Relaxed structures: CrAs2

Films of CrAs2 with (010) faces were cut to different thicknesses. Each has the bulk's composition, and bare surfaces. The in-plane lattice was held at the bulk's, and all atoms relaxed.

The (010) surface of CrAs2 (Cmc21), 5.7 Å film, spin-polarized, relaxed in r2SCAN:
6
Lattice="5.2193 0 0 0 3.0824 0 0 0 17.6907" pbc="T T F"
As 3.776 0 6.227
As 1.942 0 7.82
Cr 5.127 1.541 7.863
Cr 2.517 1.541 9.828
As 4.552 0 9.87
As 1.166 0 11.463

The (010) surface of CrAs2 (Cmc21), 5.7 Å film, spin-polarized, relaxed in PBEsol (doubtful):
6
Lattice="5.1875 0 0 0 3.0413 0 0 0 17.6907" pbc="T T F"
As 3.877 0 6.503
As 1.806 0 7.87
Cr 5.096 1.521 8.029
Cr 2.502 1.521 9.662
As 4.4 0 9.821
As 1.283 0 11.188

The (010) surface of CrAs2 (Cmc21), 17.0 Å film, relaxed in r2SCAN:
18
Lattice="5.2193 0 0 0 3.0824 0 0 0 29.037" pbc="T T F"
As 3.844 0 6.428
Cr 5.18 1.541 7.845
As 1.897 0 8.013
As 4.496 0 9.576
Cr 2.603 1.541 9.872
As 1.105 0 11.134
As 3.69 1.541 12.189
Cr 0.001 0 13.416
As 1.889 1.541 13.807
As 4.499 1.541 15.23
Cr 2.611 0 15.621
As 1.08 1.541 16.848
As 3.715 0 17.903
Cr 5.213 1.541 19.165
As 1.886 0 19.461
As 4.507 0 21.024
Cr 2.571 1.541 21.192
As 1.234 0 22.609

The (010) surface of CrAs2 (Cmc21), 17.0 Å film, relaxed in PBEsol:
18
Lattice="5.1875 0 0 0 3.0413 0 0 0 29.037" pbc="T T F"
As 3.838 0 6.476
Cr 5.148 1.521 7.901
As 1.879 0 8.049
As 4.464 0 9.62
Cr 2.577 1.521 9.902
As 1.108 0 11.188
As 3.669 1.521 12.175
Cr 5.182 0 13.411
As 1.875 1.521 13.814
As 4.469 1.521 15.223
Cr 2.589 0 15.626
As 1.076 1.521 16.862
As 3.702 0 17.849
Cr 5.171 1.521 19.135
As 1.87 0 19.417
As 4.473 0 20.988
Cr 2.554 1.521 21.136
As 1.244 0 22.561

The (010) surface of CrAs2 (Cmc21), 22.7 Å film, relaxed in r2SCAN:
24
Lattice="5.2193 0 0 0 3.0824 0 0 0 34.7101" pbc="T T F"
As 3.844 0 6.411
Cr 5.182 1.541 7.825
As 1.899 0 7.997
As 4.5 0 9.557
Cr 2.607 1.541 9.854
As 1.109 0 11.116
As 3.695 1.541 12.171
Cr 0.006 0 13.399
As 1.894 1.541 13.788
As 4.504 1.541 15.215
Cr 2.613 0 15.602
As 1.089 1.541 16.831
As 3.699 0 17.879
Cr 0.003 1.541 19.108
As 1.895 0 19.495
As 4.503 0 20.922
Cr 2.615 1.541 21.311
As 1.085 0 22.539
As 3.719 1.541 23.594
Cr 5.217 0 24.856
As 1.89 1.541 25.153
As 4.508 1.541 26.713
Cr 2.572 0 26.885
As 1.234 1.541 28.299

The (010) surface of CrAs2 (Cmc21), 22.7 Å film, relaxed in PBEsol:
24
Lattice="5.1875 0 0 0 3.0413 0 0 0 34.7101" pbc="T T F"
As 3.843 0 6.471
Cr 5.15 1.521 7.899
As 1.884 0 8.046
As 4.469 0 9.619
Cr 2.584 1.521 9.901
As 1.115 0 11.186
As 3.676 1.521 12.174
Cr 5.187 0 13.409
As 1.879 1.521 13.812
As 4.473 1.521 15.226
Cr 2.584 0 15.624
As 1.084 1.521 16.864
As 3.678 0 17.846
Cr 5.178 1.521 19.087
As 1.879 0 19.484
As 4.473 0 20.898
Cr 2.593 1.521 21.301
As 1.082 0 22.536
As 3.708 1.521 23.524
Cr 5.178 0 24.809
As 1.875 1.521 25.091
As 4.478 1.521 26.664
Cr 2.556 0 26.811
As 1.249 1.521 28.239
